Relaxed crystal structures

Zn2SnON2 (Cmc21), relaxed in r2SCAN:
{"group": "Cmc2_1", "cell": {"a": 3.345, "b": 17.164, "c": 5.399}, "sites": [["Sn", "4a", 0, 0.0584, 0], ["Zn", "4a", 0, 0.386, 0.0005], ["Zn", "4a", 0, 0.7266, 0.0033], ["N", "4a", 0, 0.0567, 0.3821], ["N", "4a", 0, 0.3841, 0.3759], ["O", "4a", 0, 0.7233, 0.3774]]}

Ba5Zn2ON4 (I4/mmm), relaxed in r2SCAN:
{"group": "I4/mmm", "cell": {"a": 4.134, "c": 31.263}, "sites": [["Ba", "2a", 0, 0, 0], ["O", "2b", 0, 0, 0.5], ["N", "4e", 0, 0, 0.0877], ["Zn", "4e", 0, 0, 0.1459], ["N", "4e", 0, 0, 0.2042], ["Ba", "4e", 0, 0, 0.4177], ["Ba", "4e", 0, 0, 0.2891]]}

Ba3MgON2 (P4/mmm), relaxed in r2SCAN:
{"group": "P4/mmm", "cell": {"a": 4.086, "c": 9.656}, "sites": [["Mg", "1a", 0, 0, 0], ["N", "2g", 0, 0, 0.2033], ["Ba", "2h", 0.5, 0.5, 0.2315], ["Ba", "1b", 0, 0, 0.5], ["O", "1d", 0.5, 0.5, 0.5]]}

Ba2MgN2 (Ibam), relaxed in r2SCAN:
{"group": "Ibam", "cell": {"a": 6.404, "b": 10.74, "c": 5.656}, "sites": [["Mg", "4a", 0, 0, 0.25], ["N", "8j", 0.2003, 0.099, 0], ["Ba", "8j", 0.1414, 0.35, 0]]}

Zn4Sn3ON6 (I-4m2), relaxed in r2SCAN:
{"group": "I-4m2", "cell": {"a": 3.371, "c": 32.529}, "sites": [["Sn", "2a", 0, 0, 0], ["Sn", "4e", 0, 0, 0.1451], ["Zn", "4e", 0, 0, 0.4274], ["Zn", "4e", 0, 0, 0.2829], ["N", "4f", 0, 0.5, 0.037], ["N", "4f", 0, 0.5, 0.8919], ["N", "4f", 0, 0.5, 0.1821], ["O", "2d", 0, 0.5, 0.75]]}

Zn3Sn2ON4 (Cmc21), relaxed in r2SCAN:
{"group": "Cmc2_1", "cell": {"a": 3.361, "b": 28.988, "c": 5.424}, "sites": [["Sn", "4a", 0, 0.0346, 0], ["Zn", "4a", 0, 0.2367, 0.0082], ["Zn", "4a", 0, 0.4323, -0.0014], ["Zn", "4a", 0, 0.6339, 0.0026], ["Sn", "4a", 0, 0.8304, -0.0096], ["N", "4a", 0, 0.0334, 0.3813], ["N", "4a", 0, 0.2354, 0.3761], ["N", "4a", 0, 0.4314, 0.3748], ["N", "4a", 0, 0.6335, 0.3761], ["O", "4a", 0, 0.8346, 0.3704]]}

Zn3Sn2ON4 (Cc), relaxed in r2SCAN:
{"group": "Cc", "cell": {"a": 16.767, "b": 5.79, "c": 5.442, "beta": 89.86}, "sites": [["Zn", "4a", 0, 0.167, 0], ["Sn", "4a", 0.1008, 0.6712, 0.0034], ["Zn", "4a", 0.2051, 0.1764, -0.0051], ["Zn", "4a", 0.3038, 0.656, 0.007], ["Sn", "4a", 0.398, 0.1731, -0.0011], ["N", "4a", 0.0018, 0.1627, 0.375], ["N", "4a", 0.1033, 0.6676, 0.3826], ["O", "4a", 0.1984, 0.1612, 0.3785], ["N", "4a", 0.2992, 0.6639, 0.3729], ["N", "4a", 0.4007, 0.1667, 0.3794]]}
